Relaxed structures from a DFT study of Ru(cymene)(chd) adsorbed on Ru(0001) precovered with 10.1 H per nm²

They can include metastable forms and reference structures, such as a clean host or a free molecule. Learned potentials proposed many of the starting structures, and made any amorphous part.

A slab (C16H38Ru101), relaxed in rev-vdW-DF2 with the first 50 atoms held:
155
Lattice="13.5531 0 0 -6.7765 11.7373 0 0 0 27.5" pbc="T T F"
Ru 0 1.565 6
Ru 2.711 1.565 6
Ru 5.421 1.565 6
Ru 8.132 1.565 6
Ru 10.842 1.565 6
Ru -1.355 3.912 6
Ru 1.355 3.912 6
Ru 4.066 3.912 6
Ru 6.777 3.912 6
Ru 9.487 3.912 6
Ru -2.711 6.26 6
Ru 0 6.26 6
Ru 2.711 6.26 6
Ru 5.421 6.26 6
Ru 8.132 6.26 6
Ru -4.066 8.607 6
Ru -1.355 8.607 6
Ru 1.355 8.607 6
Ru 4.066 8.607 6
Ru 6.776 8.607 6
Ru -5.421 10.955 6
Ru -2.711 10.955 6
Ru 0 10.955 6
Ru 2.711 10.955 6
Ru 5.421 10.955 6
Ru 1.355 0.782 8.138
Ru 4.066 0.782 8.138
Ru 6.777 0.782 8.138
Ru 9.487 0.782 8.138
Ru 12.198 0.782 8.138
Ru 0 3.13 8.138
Ru 2.711 3.13 8.138
Ru 5.421 3.13 8.138
Ru 8.132 3.13 8.138
Ru 10.843 3.13 8.138
Ru -1.355 5.477 8.138
Ru 1.355 5.477 8.138
Ru 4.066 5.477 8.138
Ru 6.777 5.477 8.138
Ru 9.487 5.477 8.138
Ru -2.711 7.825 8.138
Ru 0 7.825 8.138
Ru 2.711 7.825 8.138
Ru 5.421 7.825 8.138
Ru 8.132 7.825 8.138
Ru -4.066 10.172 8.138
Ru -1.355 10.172 8.138
Ru 1.355 10.172 8.138
Ru 4.066 10.172 8.138
Ru 6.777 10.172 8.138
Ru 0.012 1.556 10.271
Ru 2.709 1.566 10.267
Ru 5.413 1.562 10.268
Ru 8.132 1.564 10.273
Ru 10.847 1.558 10.258
Ru -1.353 3.912 10.257
Ru 1.371 3.905 10.272
Ru 4.064 3.908 10.265
Ru 6.774 3.907 10.27
Ru 9.494 3.909 10.258
Ru -2.707 6.256 10.265
Ru 0.007 6.258 10.26
Ru 2.709 6.259 10.258
Ru 5.422 6.261 10.271
Ru 8.136 6.259 10.258
Ru -4.062 8.611 10.275
Ru -1.352 8.607 10.27
Ru 1.358 8.605 10.261
Ru 4.068 8.606 10.267
Ru 6.773 8.607 10.267
Ru -5.418 10.958 10.265
Ru -2.713 10.963 10.268
Ru 0.005 10.953 10.25
Ru 2.713 10.954 10.261
Ru 5.42 10.958 10.257
Ru 6.771 0.768 12.349
Ru 12.204 0.778 12.327
Ru -0.025 3.145 12.307
Ru 5.453 3.147 12.348
Ru 10.845 3.138 12.35
Ru 1.36 5.471 12.328
Ru -4.066 10.156 12.348
Ru -1.349 10.185 12.348
Ru 1.332 0.778 12.386
Ru 4.066 0.781 12.383
Ru 9.505 0.795 12.392
Ru 2.705 3.152 12.382
Ru 8.141 3.163 12.364
Ru -1.344 5.464 12.351
Ru 4.056 5.482 12.353
Ru 6.805 5.465 12.361
Ru 9.466 5.46 12.362
Ru -2.708 7.814 12.389
Ru -0.001 7.799 12.392
Ru 2.714 7.802 12.39
Ru 5.427 7.818 12.393
Ru 8.133 7.8 12.386
Ru 1.342 10.181 12.379
Ru 4.088 10.182 12.391
Ru 6.77 10.18 12.351
H 10.856 0.014 13.435
H 6.776 2.353 13.399
H 9.511 2.362 13.426
H -2.681 4.659 13.421
H 5.41 4.691 13.409
H -1.342 7.02 13.435
H 1.353 7.022 13.435
H 4.053 7.029 13.439
H 6.797 7.028 13.437
H 9.474 7.03 13.433
H -2.703 9.398 13.403
H 0.008 9.393 13.415
H 2.711 9.39 13.401
H 5.424 9.408 13.436
H 8.112 9.409 13.406
H 1.356 11.733 13.42
H -0.391 3.392 14.189
C 2.643 0.188 14.681
C 1.37 0.903 14.702
C 3.934 0.859 14.724
C 3.868 2.313 14.694
C 2.613 3.06 14.696
H 6.087 0.651 14.912
H 4.792 2.873 14.858
H -4.158 10.845 14.851
H -1.569 10.844 14.879
H 0.492 0.313 14.965
C 1.362 2.345 14.971
H 2.685 4.115 14.959
H 12.267 1.362 15.232
C 0.068 3.088 15.198
C 5.169 0.144 15.25
H 0.91 5.112 15.354
C -1.034 2.246 15.837
H 11.601 2.847 15.915
C 0.234 4.435 15.9
H -0.742 4.939 15.955
H 5.187 0.109 16.348
Ru 2.657 1.592 16.485
H -0.743 1.916 16.845
H 0.617 4.298 16.922
H 4.426 3.301 17.899
H -4.947 11.026 17.896
C 2.413 0.195 18.095
C 3.836 2.399 18.099
H -2.482 10.906 18.223
H 5.556 1.118 18.272
C 1.666 1.391 18.368
C 2.44 2.589 18.365
H 0.579 1.416 18.462
H 1.973 3.572 18.45
C 4.589 1.266 18.777
C -3.018 11.704 18.761
H 4.836 1.564 19.812
H -3.175 11.322 19.787

A slab (H16Ru100), relaxed in rev-vdW-DF2 with the first 50 atoms held:
116
Lattice="13.5531 0 0 -6.7765 11.7373 0 0 0 27.5" pbc="T T F"
Ru 0 1.565 6
Ru 2.711 1.565 6
Ru 5.421 1.565 6
Ru 8.132 1.565 6
Ru 10.842 1.565 6
Ru -1.355 3.912 6
Ru 1.355 3.912 6
Ru 4.066 3.912 6
Ru 6.777 3.912 6
Ru 9.487 3.912 6
Ru -2.711 6.26 6
Ru 0 6.26 6
Ru 2.711 6.26 6
Ru 5.421 6.26 6
Ru 8.132 6.26 6
Ru -4.066 8.607 6
Ru -1.355 8.607 6
Ru 1.355 8.607 6
Ru 4.066 8.607 6
Ru 6.776 8.607 6
Ru -5.421 10.955 6
Ru -2.711 10.955 6
Ru 0 10.955 6
Ru 2.711 10.955 6
Ru 5.421 10.955 6
Ru 1.355 0.782 8.138
Ru 4.066 0.782 8.138
Ru 6.777 0.782 8.138
Ru 9.487 0.782 8.138
Ru 12.198 0.782 8.138
Ru 0 3.13 8.138
Ru 2.711 3.13 8.138
Ru 5.421 3.13 8.138
Ru 8.132 3.13 8.138
Ru 10.843 3.13 8.138
Ru -1.355 5.477 8.138
Ru 1.355 5.477 8.138
Ru 4.066 5.477 8.138
Ru 6.777 5.477 8.138
Ru 9.487 5.477 8.138
Ru -2.711 7.825 8.138
Ru 0 7.825 8.138
Ru 2.711 7.825 8.138
Ru 5.421 7.825 8.138
Ru 8.132 7.825 8.138
Ru -4.066 10.172 8.138
Ru -1.355 10.172 8.138
Ru 1.355 10.172 8.138
Ru 4.066 10.172 8.138
Ru 6.777 10.172 8.138
Ru 0.006 1.568 10.26
Ru 2.712 1.565 10.269
Ru 5.42 1.563 10.256
Ru 8.132 1.568 10.275
Ru 10.847 1.56 10.262
Ru -1.35 3.911 10.257
Ru 1.356 3.905 10.261
Ru 4.064 3.912 10.257
Ru 6.776 3.912 10.262
Ru 9.491 3.91 10.264
Ru -2.709 6.258 10.273
Ru 0.005 6.258 10.264
Ru 2.71 6.259 10.264
Ru 5.424 6.259 10.272
Ru 8.135 6.26 10.264
Ru -4.064 8.606 10.268
Ru -1.356 8.606 10.271
Ru 1.356 8.605 10.261
Ru 4.068 8.606 10.266
Ru 6.775 8.607 10.268
Ru -5.421 10.956 10.258
Ru -2.711 10.957 10.257
Ru 0.003 10.954 10.257
Ru 2.712 10.957 10.261
Ru 5.421 10.957 10.263
Ru 1.355 0.792 12.324
Ru 4.057 0.788 12.325
Ru 12.237 0.799 12.344
Ru 0.007 3.127 12.322
Ru 2.702 3.126 12.323
Ru 1.36 5.433 12.345
Ru 6.742 0.777 12.364
Ru 9.503 0.795 12.393
Ru 5.407 3.12 12.358
Ru 10.859 3.135 12.359
Ru 8.134 3.161 12.368
Ru -1.334 5.452 12.363
Ru 4.047 5.452 12.363
Ru 6.801 5.459 12.367
Ru 9.467 5.46 12.369
Ru -2.708 7.821 12.393
Ru -0.002 7.803 12.392
Ru 2.712 7.801 12.39
Ru 5.427 7.82 12.394
Ru 8.133 7.807 12.39
Ru -4.064 10.212 12.36
Ru -1.373 10.206 12.363
Ru 1.338 10.184 12.384
Ru 4.088 10.184 12.39
Ru 6.791 10.202 12.361
H 8.112 0 13.414
H 10.864 0.016 13.421
H 6.727 2.338 13.414
H 9.506 2.355 13.42
H 5.391 4.65 13.416
H -2.677 4.656 13.426
H -1.336 7.028 13.431
H 1.356 7.017 13.42
H 4.047 7.028 13.425
H 6.786 7.032 13.433
H 9.474 7.037 13.433
H -5.413 9.444 13.411
H -2.715 9.447 13.419
H -0.006 9.41 13.409
H 2.708 9.392 13.398
H 5.424 9.414 13.423
